Relaxed surfaces of OScHf4Tc2Nb (P4/mmm)

Miller indices refer to the conventional cell with roughly a = 3.3 Å, c = 14.3 Å. A slab's termination, or an adsorbate's site, needn't be the most stable one. Unless it was free, the lattice is the bulk crystal's, which may come from another functional.

A (001) slab (4 Hf, 1 Nb, 1 O, 1 Sc and 2 Tc atoms), relaxed in r2SCAN with the first 3 atoms held:
9
Lattice="3.2688 0 0 0 3.2688 0 0 0 27.3605" pbc="T T F"
Tc 1.634 1.634 11.202
Hf 0 0 12.845
Nb 1.634 1.634 14.798
O 0 0 7.429
Sc 1.634 1.634 7.639
Hf 0 0 9.734
Hf 0 0 16.714
Tc 1.634 1.634 18.399
Hf 0 0 19.82
